Relaxed structures: BiTeCl on ZrSe3

In the stack, the two sheets are strained by up to about 3% to share a cell.

The stack (Bi12Cl12Se54Te12Zr18), relaxed in r2SCAN+rVV10:
108
Lattice="11.2651 0 0 3.4881 16.5254 0 0 0 26.9968" pbc="T T F"
Se 2.827 0.438 7.028
Se 6.583 0.438 7.029
Se 10.338 0.438 7.029
Se 2.74 3.594 7.011
Se 6.495 3.594 7.011
Se 10.25 3.594 7.011
Se 2.732 5.945 7.03
Se 6.487 5.946 7.03
Se 10.242 5.946 7.029
Se 2.656 9.104 7.009
Se 6.411 9.104 7.009
Se 10.166 9.104 7.009
Se 2.647 11.455 7.028
Se 6.402 11.455 7.028
Se 10.157 11.455 7.029
Se 6.323 14.613 7.012
Se 10.079 14.613 7.012
Se 13.834 14.613 7.013
Zr 4.614 4.761 8.657
Zr 8.369 4.761 8.656
Zr 12.124 4.761 8.656
Zr 4.53 10.27 8.653
Zr 8.285 10.27 8.654
Zr 12.04 10.27 8.654
Zr 4.442 15.78 8.657
Zr 8.197 15.78 8.656
Zr 11.951 15.78 8.657
Se 0.905 2.007 9.604
Se 4.66 2.006 9.603
Se 8.416 2.011 9.603
Se 4.576 7.515 9.604
Se 8.33 7.516 9.604
Se 12.084 7.513 9.603
Se 4.482 13.02 9.596
Se 8.239 13.028 9.596
Se 11.993 13.024 9.596
Se 2.736 4.756 10.64
Se 6.492 4.759 10.641
Se 10.246 4.758 10.641
Se 2.653 10.264 10.638
Se 6.406 10.265 10.638
Se 10.163 10.266 10.637
Se 6.319 15.776 10.639
Se 10.071 15.776 10.639
Se 13.828 15.775 10.638
Zr 2.779 2 11.592
Zr 6.534 2.011 11.589
Zr 10.291 2.006 11.591
Zr 2.7 7.504 11.589
Zr 6.455 7.513 11.592
Zr 10.208 7.512 11.591
Zr 6.363 13.017 11.579
Zr 10.119 13.025 11.582
Zr 13.871 13.012 11.581
Se 0.902 0.82 13.226
Se 4.664 0.824 13.222
Se 8.406 0.81 13.178
Se 0.898 3.171 13.235
Se 4.642 3.174 13.225
Se 4.587 6.327 13.222
Se 8.334 6.329 13.22
Se 12.083 6.333 13.229
Se 4.573 8.677 13.237
Se 8.33 8.68 13.244
Se 12.097 8.684 13.213
Se 4.494 11.847 13.233
Se 8.253 11.825 13.169
Se 11.997 11.835 13.208
Se 4.476 14.198 13.175
Se 8.227 14.174 13.246
Se 11.992 14.188 13.224
Se 8.41 3.16 13.26
Cl 9.187 0.608 16.611
Cl 1.969 1.991 16.603
Cl 6.01 3.362 16.594
Cl 10.045 4.751 16.576
Cl 2.819 6.12 16.584
Cl 6.852 7.501 16.586
Cl 10.897 8.872 16.6
Cl 3.677 10.255 16.593
Cl 7.726 11.624 16.618
Cl 11.779 13.002 16.628
Cl 4.571 14.381 16.628
Cl 8.62 15.762 16.605
Bi 0.309 0.172 18.235
Bi 4.356 1.546 18.229
Bi 8.401 2.926 18.224
Bi 1.18 4.301 18.222
Bi 5.227 5.677 18.222
Bi 9.274 7.051 18.222
Bi 2.056 8.43 18.223
Bi 6.098 9.806 18.227
Bi 10.145 11.183 18.235
Bi 2.928 12.558 18.236
Bi 6.973 13.942 18.236
Bi 11.015 15.318 18.235
Te 6.764 1.11 20.003
Te 10.808 2.487 20.002
Te 3.585 3.862 19.998
Te 7.63 5.236 19.999
Te 11.675 6.614 19.997
Te 4.455 7.987 19.999
Te 8.5 9.364 20.001
Te 12.549 10.74 20.004
Te 5.332 12.121 20.004
Te 9.379 13.499 20.006
Te 13.424 14.878 20.004
Te 6.207 16.256 20.006
